Relaxed structures from a DFT study of these cases:
- HfCl4 adsorbed on a full inhibitor layer of trimethoxy(propyl)silane (bound by Si(nPr)(OMe)3 → SiC5H13O2* + CH2O* + ½ H2; 2.0 per nm²) on bare W(110)
- the reaction HfCl4 → HfCl3* + Cl* at a full inhibitor layer of trimethoxy(propyl)silane (bound by Si(nPr)(OMe)3 → SiC5H13O2* + CH2O* + ½ H2; 2.0 per nm²) on bare W(110)
- HfCl4 adsorbed on a full inhibitor layer of trimethoxy(propyl)silane (bound by Si(nPr)(OMe)3 → SiC5H13O2* + CH2O* + ½ H2; 2.0 per nm²), less one molecule per cell, on bare W(110)
- the reaction HfCl4 → HfCl3* + Cl* at a full inhibitor layer of trimethoxy(propyl)silane (bound by Si(nPr)(OMe)3 → SiC5H13O2* + CH2O* + ½ H2; 2.0 per nm²), less one molecule per cell, on bare W(110)

They can include metastable forms and reference structures, such as a clean host or a free molecule. Learned potentials proposed many of the starting structures, and made any amorphous part.

A slab (C18Cl4H45HfO9Si3W84), relaxed in r2SCAN+rVV10 with the first 42 atoms held:
164
Lattice="12.9382 0 0 -5.9863 11.47 0 0 0 27.5" pbc="T T F"
W 3.862 0.273 6
W 11.586 0.819 6
W 6.373 1.365 6
W 1.159 1.912 6
W 8.883 2.458 6
W 3.669 3.004 6
W -1.545 3.55 6
W 6.179 4.096 6
W 0.965 4.643 6
W 8.69 5.189 6
W 3.476 5.735 6
W -1.738 6.281 6
W 5.986 6.827 6
W 0.772 7.374 6
W 8.497 7.92 6
W 3.283 8.466 6
W -1.931 9.012 6
W 5.793 9.558 6
W 0.579 10.104 6
W -4.635 10.651 6
W 3.09 11.197 6
W 0 0 8.235
W 7.724 0.546 8.235
W 2.51 1.092 8.235
W 10.235 1.639 8.235
W 5.021 2.185 8.235
W -0.193 2.731 8.235
W 7.531 3.277 8.235
W 2.317 3.823 8.235
W 10.042 4.37 8.235
W 4.828 4.916 8.235
W -0.386 5.462 8.235
W 7.338 6.008 8.235
W 2.124 6.554 8.235
W -3.09 7.101 8.235
W 4.635 7.647 8.235
W -0.579 8.193 8.235
W 7.145 8.739 8.235
W 1.931 9.285 8.235
W -3.283 9.832 8.235
W 4.441 10.378 8.235
W -0.772 10.924 8.235
W 6.008 6.822 10.434
W 0.803 7.368 10.446
W 3.87 0.278 10.493
W 11.588 0.799 10.46
W 6.373 1.37 10.482
W 1.142 1.908 10.469
W 8.876 2.473 10.473
W 3.668 2.99 10.484
W -1.558 3.527 10.48
W 6.177 4.098 10.494
W 0.98 4.645 10.471
W 8.697 5.187 10.497
W 3.49 5.73 10.467
W -1.747 6.29 10.455
W 8.499 7.922 10.482
W 3.276 8.462 10.474
W -1.933 9.013 10.467
W 5.793 9.567 10.461
W 0.567 10.102 10.468
W -4.626 10.668 10.458
W 3.083 11.202 10.483
W 7.691 0.524 12.593
W -0.244 2.701 12.61
W 2.333 3.861 12.641
W 10.092 4.395 12.642
W 4.819 4.925 12.608
W -0.348 5.482 12.592
W 4.596 7.65 12.637
W -0.541 8.12 12.596
W 7.179 8.768 12.605
W 4.433 10.37 12.628
W 0.036 0.048 12.718
W 5.03 2.145 12.728
W 7.53 3.262 12.711
W 7.328 6.024 12.695
W 2.152 6.559 12.716
W -3.065 7.207 12.712
W 1.927 9.297 12.694
W -3.316 9.856 12.671
W -0.799 10.921 12.654
W 2.448 1.14 12.753
W 10.216 1.608 12.789
C -1.9 8.571 14.342
O -1.981 10.006 14.275
O 8.531 6.594 14.365
C 7.378 7.379 14.436
C 10.893 0.06 14.535
Cl 0.364 4.056 14.539
H -0.784 8.353 14.576
H 7.617 8.488 14.586
H 4.662 10.407 14.625
O 12.319 0.118 14.7
O 10.103 4.433 14.838
O 5.041 1.996 14.944
Si 9.506 2.816 14.905
O 7.8 3.206 14.876
Si 3.482 7.783 14.858
O 2.397 9.143 14.866
Si 3.291 2.018 15.013
O 2.239 6.58 14.967
H 6.833 1.061 15.18
H -2.419 8.214 15.234
H 3.343 4.421 15.307
H 6.733 7.076 15.259
H -1.802 6.101 15.369
H 10.438 0.413 15.454
H 6.169 4.253 15.526
H 0.251 6.778 15.49
H 5.413 0.044 15.554
C 5.844 1.045 15.635
H 2.121 11 15.668
C 7.193 4.069 15.848
H 7.74 5.011 15.904
C -2.328 5.287 15.865
C 1.92 9.959 15.924
C 3.154 3.62 16.034
C 1.223 6.669 15.971
H 0.842 9.817 16.04
Hf -5.101 11.462 16.014
O 2.95 0.734 16.178
H 2.118 3.754 16.336
H 4.961 6.678 16.273
H 5.252 8.39 16.405
H -1.633 4.735 16.5
H 9.791 5.696 16.459
C 4.455 7.639 16.461
H 1.237 5.754 16.566
H 1.404 7.522 16.626
H 5.929 1.332 16.686
C 9.815 2.45 16.737
Cl -4.053 9.385 16.674
H 7.195 3.57 16.82
H 10.899 2.334 16.859
H 2.436 9.711 16.852
H 9.45 0.362 17.159
Cl 0.474 2.012 17.247
H 9.573 3.401 17.231
H 4.562 4.816 17.155
H 4.882 3.128 17.312
C 4.062 3.85 17.266
H 8.03 1.376 17.353
Cl 6.035 10.619 17.446
C 3.483 0.545 17.512
C 9.114 1.337 17.514
H -1.944 11.081 17.523
H 4.114 1.382 17.786
C 3.913 7.613 17.895
H 3.106 6.881 17.99
H 2.664 0.482 18.23
H 3.491 8.587 18.159
C 3.304 3.865 18.588
H 2.536 4.642 18.579
H 5.445 6.296 18.686
H 2.789 2.924 18.781
H 5.825 8.016 18.822
C 5.02 7.283 18.892
C 9.416 1.422 19.006
H 10.493 1.354 19.174
H 9.066 2.37 19.424
H 3.974 4.07 19.426
H 8.938 0.611 19.56
H 4.646 7.279 19.918

A slab (C12Cl4H30HfO6Si2W84), relaxed in r2SCAN+rVV10 with the first 42 atoms held:
139
Lattice="12.9382 0 0 -5.9863 11.47 0 0 0 25" pbc="T T F"
W 3.862 0.273 6
W 11.586 0.819 6
W 6.373 1.365 6
W 1.159 1.912 6
W 8.883 2.458 6
W 3.669 3.004 6
W -1.545 3.55 6
W 6.179 4.096 6
W 0.965 4.643 6
W 8.69 5.189 6
W 3.476 5.735 6
W -1.738 6.281 6
W 5.986 6.827 6
W 0.772 7.374 6
W 8.497 7.92 6
W 3.283 8.466 6
W -1.931 9.012 6
W 5.793 9.558 6
W 0.579 10.104 6
W -4.635 10.651 6
W 3.09 11.197 6
W 0 0 8.235
W 7.724 0.546 8.235
W 2.51 1.092 8.235
W 10.235 1.639 8.235
W 5.021 2.185 8.235
W -0.193 2.731 8.235
W 7.531 3.277 8.235
W 2.317 3.823 8.235
W 10.042 4.37 8.235
W 4.828 4.916 8.235
W -0.386 5.462 8.235
W 7.338 6.008 8.235
W 2.124 6.554 8.235
W -3.09 7.101 8.235
W 4.635 7.647 8.235
W -0.579 8.193 8.235
W 7.145 8.739 8.235
W 1.931 9.285 8.235
W -3.283 9.832 8.235
W 4.441 10.378 8.235
W -0.772 10.924 8.235
W 6.013 6.824 10.433
W 3.864 0.287 10.497
W 11.594 0.822 10.46
W 6.37 1.348 10.473
W 1.162 1.932 10.481
W 8.88 2.452 10.455
W 3.674 2.995 10.477
W -1.534 3.542 10.469
W 6.166 4.08 10.47
W 0.95 4.67 10.472
W 8.692 5.197 10.464
W 3.478 5.737 10.483
W -1.741 6.281 10.471
W 0.781 7.361 10.491
W 8.499 7.935 10.476
W 3.27 8.456 10.472
W -1.932 9.016 10.489
W 5.793 9.563 10.462
W 0.581 10.094 10.466
W -4.635 10.665 10.473
W 3.093 11.192 10.462
W 12.933 0.006 12.611
W 7.714 0.525 12.593
W 10.221 1.613 12.635
W -0.222 2.735 12.645
W 7.54 3.259 12.626
W 10.017 4.414 12.583
W 4.828 4.958 12.64
W 7.273 6.029 12.605
W 4.636 7.665 12.626
W -0.622 8.14 12.626
W 4.481 10.389 12.617
W 2.453 1.116 12.699
W 5.069 2.206 12.725
W 2.389 3.825 12.658
W -0.37 5.459 12.714
W -3.099 7.112 12.74
W 7.182 8.767 12.666
W 1.973 9.318 12.662
W -3.277 9.838 12.662
W -0.766 10.918 12.714
W 2.135 6.514 12.78
C 7.879 7.303 14.398
O -2.022 10.346 14.369
C -0.884 9.533 14.464
Cl 9.38 3.025 14.64
H -1.154 8.442 14.629
O -3.653 7.257 14.796
Si 3.544 8.051 14.795
H 7.485 8.273 14.797
O 2.546 1.157 14.892
O 4.786 2.404 14.87
Si 3.096 2.823 14.869
O 2.321 9.313 14.859
Cl -0.498 4.184 14.99
H 7.328 6.519 14.955
O 2.381 6.793 14.962
H -0.239 9.833 15.292
Hf -2.756 5.517 15.371
H 0.571 1.019 15.54
H 0.5 7.414 15.544
H 3.295 11.028 15.537
H 1.525 11.097 15.464
H -4.452 10.987 15.569
H 5.128 0.526 15.68
H 5.912 9.561 15.666
C 2.377 10.457 15.71
C 1.558 0.592 15.757
H 6.473 1.714 15.795
C 5.395 1.567 15.865
C 1.347 6.87 15.95
H 1.044 5.86 16.202
H 3.462 5.4 16.301
H 5.061 7.181 16.407
C 4.487 8.117 16.431
C 2.755 3.393 16.639
C 5.463 9.283 16.63
H 1.672 3.552 16.691
H 5.562 4.144 16.677
H 1.829 0.782 16.796
H 1.723 7.374 16.843
H 2.316 10.138 16.754
H 5.047 1.869 16.852
Cl 8.387 5.035 16.859
H 4.919 10.173 16.961
C 3.489 4.662 17.103
Cl -1.527 6.657 17.054
H 2.967 2.57 17.334
H 3.816 8.029 17.295
H 7.148 8.093 17.311
C 4.937 4.448 17.519
C 6.564 8.96 17.634
H 7.252 9.799 17.761
H 2.939 5.098 17.944
H 5.366 5.37 17.916
H 5.024 3.689 18.302
H 6.144 8.721 18.614

A slab (C12Cl4H30HfO6Si2W84), relaxed in r2SCAN+rVV10 with the first 42 atoms held:
139
Lattice="12.9382 0 0 -5.9863 11.47 0 0 0 25" pbc="T T F"
W 3.862 0.273 6
W 11.586 0.819 6
W 6.373 1.365 6
W 1.159 1.912 6
W 8.883 2.458 6
W 3.669 3.004 6
W -1.545 3.55 6
W 6.179 4.096 6
W 0.965 4.643 6
W 8.69 5.189 6
W 3.476 5.735 6
W -1.738 6.281 6
W 5.986 6.827 6
W 0.772 7.374 6
W 8.497 7.92 6
W 3.283 8.466 6
W -1.931 9.012 6
W 5.793 9.558 6
W 0.579 10.104 6
W -4.635 10.651 6
W 3.09 11.197 6
W 0 0 8.235
W 7.724 0.546 8.235
W 2.51 1.092 8.235
W 10.235 1.639 8.235
W 5.021 2.185 8.235
W -0.193 2.731 8.235
W 7.531 3.277 8.235
W 2.317 3.823 8.235
W 10.042 4.37 8.235
W 4.828 4.916 8.235
W -0.386 5.462 8.235
W 7.338 6.008 8.235
W 2.124 6.554 8.235
W -3.09 7.101 8.235
W 4.635 7.647 8.235
W -0.579 8.193 8.235
W 7.145 8.739 8.235
W 1.931 9.285 8.235
W -3.283 9.832 8.235
W 4.441 10.378 8.235
W -0.772 10.924 8.235
W 0.968 4.666 10.446
W 5.767 9.563 10.438
W 3.863 0.277 10.492
W 11.575 0.824 10.464
W 6.377 1.368 10.483
W 1.164 1.925 10.462
W 8.889 2.466 10.481
W 3.679 2.992 10.482
W -1.534 3.542 10.457
W 6.176 4.091 10.493
W 8.693 5.197 10.497
W 3.495 5.732 10.487
W -1.739 6.281 10.467
W 6.015 6.83 10.452
W 0.805 7.38 10.451
W 8.5 7.927 10.493
W 3.269 8.455 10.475
W -1.947 9.008 10.482
W 0.561 10.106 10.474
W -4.656 10.651 10.458
W 3.073 11.189 10.465
W 7.719 0.543 12.592
W 10.211 1.552 12.63
W -0.199 2.775 12.626
W -0.335 5.487 12.589
W 7.329 5.983 12.646
W -0.544 8.148 12.596
W 4.462 10.365 12.617
W 6.93 11.438 12.576
W 2.424 1.088 12.682
W 5.022 2.163 12.718
W 2.331 3.834 12.667
W 10.122 4.381 12.66
W 4.841 4.939 12.659
W 2.138 6.518 12.743
W 4.64 7.66 12.651
W 7.153 8.788 12.712
W 1.919 9.316 12.698
W -3.308 9.856 12.659
W -0.798 10.935 12.671
W 7.585 3.295 12.753
W -3.045 7.127 12.775
O -2.048 10.003 14.289
O 8.344 6.872 14.401
C -1.939 8.555 14.36
Cl 11.034 2.844 14.577
H -0.822 8.358 14.587
Si 3.047 2.774 14.824
Si 3.473 7.953 14.84
C 7.612 8.115 14.76
O 2.32 9.266 14.82
O 2.433 1.124 14.882
O 4.71 2.236 14.868
O 2.316 6.671 14.944
Hf 8.843 5.074 15.248
Cl 7.748 2.877 15.3
H -2.414 8.184 15.273
H 6.776 7.786 15.377
H 8.286 8.714 15.382
H -4.958 11.193 15.387
H 6.071 0.844 15.502
H 0.499 1.41 15.612
H 0.681 5.661 15.648
C 1.343 0.719 15.711
H 0.585 7.425 15.828
H 5.629 9.673 15.753
H 0.639 9.985 15.763
H 2.068 11.053 15.808
H 4.387 0.486 15.944
C 5.135 1.274 15.851
C 1.25 6.56 15.888
C 1.724 10.017 15.878
H 3.821 5.297 16.249
C 4.302 8.142 16.515
C 2.833 3.41 16.584
Cl -2.158 5.544 16.552
H 5.016 7.316 16.613
H 1.827 3.82 16.723
C 5.042 9.48 16.66
H 4.322 10.304 16.717
H 1.675 0.682 16.752
H 5.291 1.786 16.802
H 4.899 4.036 16.761
H 2.014 9.594 16.841
C 3.902 4.45 16.936
H 1.67 6.479 16.893
Cl 7.309 5.692 17.005
H 2.914 2.555 17.269
H 3.584 8.01 17.336
H 6.704 8.717 17.82
C 5.956 9.512 17.879
H 6.478 10.469 17.96
C 3.813 4.932 18.378
H 2.841 5.386 18.59
H 4.59 5.668 18.595
H 5.389 9.363 18.801
H 3.939 4.099 19.075

A slab (C12Cl4H30HfO6Si2W84), relaxed in r2SCAN+rVV10 with the first 42 atoms held:
139
Lattice="12.9382 0 0 -5.9863 11.47 0 0 0 25" pbc="T T F"
W 3.862 0.273 6
W 11.586 0.819 6
W 6.373 1.365 6
W 1.159 1.912 6
W 8.883 2.458 6
W 3.669 3.004 6
W -1.545 3.55 6
W 6.179 4.096 6
W 0.965 4.643 6
W 8.69 5.189 6
W 3.476 5.735 6
W -1.738 6.281 6
W 5.986 6.827 6
W 0.772 7.374 6
W 8.497 7.92 6
W 3.283 8.466 6
W -1.931 9.012 6
W 5.793 9.558 6
W 0.579 10.104 6
W -4.635 10.651 6
W 3.09 11.197 6
W 0 0 8.235
W 7.724 0.546 8.235
W 2.51 1.092 8.235
W 10.235 1.639 8.235
W 5.021 2.185 8.235
W -0.193 2.731 8.235
W 7.531 3.277 8.235
W 2.317 3.823 8.235
W 10.042 4.37 8.235
W 4.828 4.916 8.235
W -0.386 5.462 8.235
W 7.338 6.008 8.235
W 2.124 6.554 8.235
W -3.09 7.101 8.235
W 4.635 7.647 8.235
W -0.579 8.193 8.235
W 7.145 8.739 8.235
W 1.931 9.285 8.235
W -3.283 9.832 8.235
W 4.441 10.378 8.235
W -0.772 10.924 8.235
W 6.013 6.824 10.433
W 3.864 0.286 10.497
W 11.594 0.822 10.46
W 6.371 1.346 10.472
W 1.161 1.931 10.48
W 8.88 2.452 10.455
W 3.674 2.995 10.475
W -1.534 3.542 10.47
W 6.167 4.08 10.469
W 0.948 4.671 10.472
W 8.692 5.196 10.465
W 3.478 5.737 10.483
W -1.742 6.282 10.473
W 0.781 7.362 10.494
W 8.5 7.936 10.477
W 3.269 8.456 10.473
W -1.932 9.017 10.49
W 5.793 9.563 10.462
W 0.581 10.094 10.468
W -4.634 10.665 10.473
W 3.093 11.191 10.463
W -0.005 0.008 12.612
W 7.713 0.523 12.594
W 10.222 1.613 12.634
W -0.225 2.735 12.648
W 7.541 3.259 12.624
W 2.385 3.828 12.65
W 10.015 4.415 12.586
W 4.829 4.958 12.638
W 7.275 6.03 12.604
W 4.637 7.666 12.624
W -0.621 8.141 12.63
W 4.481 10.389 12.617
W 2.454 1.115 12.697
W 5.069 2.203 12.719
W -0.37 5.461 12.717
W -3.098 7.115 12.743
W 7.183 8.769 12.666
W 1.975 9.314 12.668
W -3.276 9.841 12.665
W -0.767 10.92 12.718
W 2.135 6.51 12.785
C 7.874 7.307 14.395
O -2.018 10.35 14.374
C -0.88 9.536 14.469
Cl 9.371 3.016 14.639
H -1.147 8.442 14.634
O -3.659 7.253 14.8
Si 3.558 8.048 14.8
H 7.48 8.276 14.797
O 2.557 1.168 14.894
O 4.791 2.435 14.855
Si 3.093 2.834 14.851
H 7.319 6.522 14.946
O 2.325 9.303 14.863
Cl -0.509 4.167 14.983
O 2.41 6.777 14.974
H -0.236 9.837 15.297
Hf -2.79 5.498 15.37
H 3.267 11.041 15.525
H 1.495 11.062 15.494
H 0.584 1.05 15.551
H 0.566 7.447 15.635
H -4.453 11.009 15.58
H 6.506 1.713 15.694
H 5.925 9.581 15.654
C 2.369 10.445 15.718
C 1.568 0.613 15.764
H 5.074 0.64 15.855
C 5.434 1.672 15.885
C 1.393 6.833 15.981
H 1.042 5.823 16.163
H 3.655 5.394 16.29
H 5.082 7.21 16.437
C 4.501 8.144 16.436
C 2.846 3.431 16.623
C 5.467 9.32 16.619
H 1.846 0.805 16.802
H 1.806 3.745 16.76
Cl 8.31 5.029 16.824
H 2.342 10.12 16.761
H 5.216 2.119 16.856
H 4.838 4.256 16.866
H 1.809 7.249 16.9
H 4.914 10.214 16.924
C 3.797 4.573 16.995
Cl -1.538 6.601 17.06
H 2.999 2.586 17.308
H 3.827 8.071 17.299
H 7.161 8.166 17.339
C 6.558 9.026 17.642
H 7.23 9.878 17.77
C 3.592 5.063 18.423
H 2.571 5.423 18.57
H 6.126 8.792 18.618
H 4.28 5.876 18.668
H 3.761 4.256 19.141

A slab (C12H30O6Si2W84), relaxed in r2SCAN+rVV10 with the first 42 atoms held:
134
Lattice="12.9382 0 0 -5.9863 11.47 0 0 0 27.5" pbc="T T F"
W 3.862 0.273 6
W 11.586 0.819 6
W 6.373 1.365 6
W 1.159 1.912 6
W 8.883 2.458 6
W 3.669 3.004 6
W -1.545 3.55 6
W 6.179 4.096 6
W 0.965 4.643 6
W 8.69 5.189 6
W 3.476 5.735 6
W -1.738 6.281 6
W 5.986 6.827 6
W 0.772 7.374 6
W 8.497 7.92 6
W 3.283 8.466 6
W -1.931 9.012 6
W 5.793 9.558 6
W 0.579 10.104 6
W -4.635 10.651 6
W 3.09 11.197 6
W 0 0 8.235
W 7.724 0.546 8.235
W 2.51 1.092 8.235
W 10.235 1.639 8.235
W 5.021 2.185 8.235
W -0.193 2.731 8.235
W 7.531 3.277 8.235
W 2.317 3.823 8.235
W 10.042 4.37 8.235
W 4.828 4.916 8.235
W -0.386 5.462 8.235
W 7.338 6.008 8.235
W 2.124 6.554 8.235
W -3.09 7.101 8.235
W 4.635 7.647 8.235
W -0.579 8.193 8.235
W 7.145 8.739 8.235
W 1.931 9.285 8.235
W -3.283 9.832 8.235
W 4.441 10.378 8.235
W -0.772 10.924 8.235
W -1.735 6.281 10.448
W 6.01 6.818 10.444
W 3.864 0.284 10.495
W 11.585 0.821 10.465
W 6.372 1.35 10.481
W 1.158 1.93 10.473
W 8.883 2.462 10.463
W 3.676 2.993 10.475
W -1.544 3.547 10.47
W 6.168 4.084 10.47
W 0.958 4.666 10.453
W 8.707 5.206 10.484
W 3.48 5.736 10.49
W 0.793 7.376 10.469
W 8.497 7.931 10.488
W 3.274 8.459 10.478
W -1.939 9.004 10.491
W 5.791 9.556 10.466
W 0.579 10.102 10.468
W -4.639 10.661 10.468
W 3.089 11.195 10.467
W 7.742 0.557 12.614
W 10.241 1.633 12.638
W -0.204 2.739 12.631
W 7.565 3.283 12.612
W 10.048 4.358 12.618
W 4.82 4.946 12.642
W -0.394 5.451 12.604
W 7.296 6.004 12.619
W -0.61 8.152 12.598
W 4.473 10.388 12.627
W 6.94 11.468 12.606
W 2.453 1.106 12.687
W 5.047 2.206 12.72
W 2.329 3.826 12.679
W 2.11 6.52 12.748
W 4.622 7.662 12.659
W 7.164 8.759 12.663
W 1.972 9.333 12.674
W -3.276 9.844 12.654
W -0.756 10.927 12.713
W -3.085 7.084 12.828
C 8.044 7.298 14.38
C -0.888 9.507 14.45
O -2.021 10.325 14.363
H -1.165 8.409 14.591
O -3.518 7.299 14.717
Si 3.057 2.809 14.847
Si 3.432 7.972 14.812
H 7.557 8.231 14.783
O 2.544 1.135 14.888
O 4.763 2.429 14.867
H 7.531 6.434 14.871
O 2.263 6.694 14.949
O 2.221 9.241 14.884
H -0.245 9.795 15.283
H 0.561 1.069 15.521
H -4.528 10.998 15.524
H 1.478 11.043 15.504
H 3.242 10.934 15.552
C 1.529 0.596 15.735
H 6.463 1.663 15.697
H 0.626 5.72 15.691
H 5.806 9.426 15.709
C 2.316 10.382 15.738
H 5.012 0.618 15.85
H 0.521 7.497 15.754
C 5.39 1.643 15.888
C 1.183 6.639 15.882
H 3.516 5.377 16.374
H 4.887 7.082 16.484
C 4.336 8.031 16.472
C 2.78 3.38 16.625
H 1.73 3.67 16.747
C 5.34 9.174 16.671
H 1.8 0.755 16.78
H 2.263 10.06 16.782
H 5.177 2.084 16.864
H 4.745 4.256 16.874
H 1.589 6.628 16.896
C 3.697 4.531 17.037
H 4.818 10.082 16.987
H 2.939 2.524 17.296
H 3.634 7.981 17.315
H 6.994 7.958 17.366
C 6.423 8.833 17.687
H 7.127 9.659 17.817
C 3.506 4.946 18.491
H 2.471 5.242 18.681
H 5.991 8.604 18.664
H 4.153 5.785 18.76
H 3.735 4.118 19.167

A slab (C12Cl4H30HfO6Si2W84), relaxed in r2SCAN+rVV10 with the first 42 atoms held:
139
Lattice="12.9382 0 0 -5.9863 11.47 0 0 0 25" pbc="T T F"
W 3.862 0.273 6
W 11.586 0.819 6
W 6.373 1.365 6
W 1.159 1.912 6
W 8.883 2.458 6
W 3.669 3.004 6
W -1.545 3.55 6
W 6.179 4.096 6
W 0.965 4.643 6
W 8.69 5.189 6
W 3.476 5.735 6
W -1.738 6.281 6
W 5.986 6.827 6
W 0.772 7.374 6
W 8.497 7.92 6
W 3.283 8.466 6
W -1.931 9.012 6
W 5.793 9.558 6
W 0.579 10.104 6
W -4.635 10.651 6
W 3.09 11.197 6
W 0 0 8.235
W 7.724 0.546 8.235
W 2.51 1.092 8.235
W 10.235 1.639 8.235
W 5.021 2.185 8.235
W -0.193 2.731 8.235
W 7.531 3.277 8.235
W 2.317 3.823 8.235
W 10.042 4.37 8.235
W 4.828 4.916 8.235
W -0.386 5.462 8.235
W 7.338 6.008 8.235
W 2.124 6.554 8.235
W -3.09 7.101 8.235
W 4.635 7.647 8.235
W -0.579 8.193 8.235
W 7.145 8.739 8.235
W 1.931 9.285 8.235
W -3.283 9.832 8.235
W 4.441 10.378 8.235
W -0.772 10.924 8.235
W -1.523 3.518 10.434
W 8.679 5.194 10.443
W 6.003 6.821 10.44
W 3.862 0.275 10.495
W 11.573 0.808 10.467
W 6.377 1.37 10.481
W 1.164 1.922 10.48
W 8.883 2.455 10.461
W 3.673 2.996 10.483
W 6.179 4.099 10.491
W 0.965 4.667 10.471
W 3.484 5.725 10.499
W -1.735 6.307 10.45
W 0.803 7.374 10.459
W 8.498 7.914 10.498
W 3.266 8.466 10.473
W -1.941 9.011 10.483
W 5.785 9.556 10.477
W 0.562 10.11 10.474
W -4.65 10.649 10.458
W 3.092 11.207 10.491
W 10.069 4.378 12.479
W 7.722 0.581 12.59
W -0.239 2.654 12.577
W 4.814 4.946 12.648
W -0.348 5.47 12.625
W 4.605 7.665 12.632
W -0.537 8.127 12.61
W 4.474 10.405 12.636
W 6.943 11.443 12.613
W 2.439 1.069 12.678
W 5.028 2.16 12.699
W 7.509 3.292 12.703
W 2.358 3.851 12.75
W 7.332 6.032 12.704
W -3.053 7.139 12.744
W 7.193 8.739 12.676
W 1.917 9.326 12.679
W -3.323 9.824 12.681
W -0.793 10.933 12.663
W 10.221 1.672 12.819
W 2.158 6.596 12.759
O -2.028 10.009 14.286
C -1.93 8.563 14.362
Cl 0.433 4.031 14.528
O 8.584 6.487 14.589
C 7.379 7.259 14.565
H -0.814 8.358 14.597
Si 3.543 8.007 14.839
H 7.603 8.338 14.799
O 2.463 9.38 14.801
O 2.492 1.137 14.899
O 4.837 2.196 14.874
Si 3.208 2.721 14.854
Hf 9.488 4.597 15.047
O 2.331 6.781 15.005
Cl 7.281 3.683 15.342
H 6.667 6.873 15.295
H -2.423 8.188 15.263
Cl 10.333 2.169 15.378
H 6.363 1.028 15.544
H 0.494 1.054 15.482
H 0.334 6.866 15.55
H 5.836 9.571 15.701
H -4.54 11.027 15.661
H 2.227 11.234 15.651
H 4.732 0.332 15.786
C 1.47 0.643 15.767
C 5.334 1.243 15.823
H 0.837 10.119 15.824
C 1.926 10.198 15.839
C 1.316 6.788 16.017
H 3.786 5.325 16.249
C 4.388 8.19 16.517
C 2.989 3.36 16.617
H 1.366 5.852 16.573
H 5.032 7.312 16.646
C 5.231 9.466 16.611
H 4.581 10.348 16.617
Cl -1.961 5.551 16.666
H 1.468 7.623 16.704
H 1.701 0.913 16.799
H 5.304 1.687 16.82
H 1.951 3.656 16.796
H 4.976 4.179 16.81
H 2.315 9.877 16.807
C 3.942 4.507 16.958
H 3.178 2.517 17.296
H 3.67 8.141 17.347
H 6.853 8.667 17.807
C 6.139 9.496 17.833
H 6.707 10.427 17.885
C 3.77 5.009 18.387
H 2.761 5.396 18.551
H 4.477 5.809 18.62
H 5.563 9.405 18.757
H 3.931 4.201 19.105
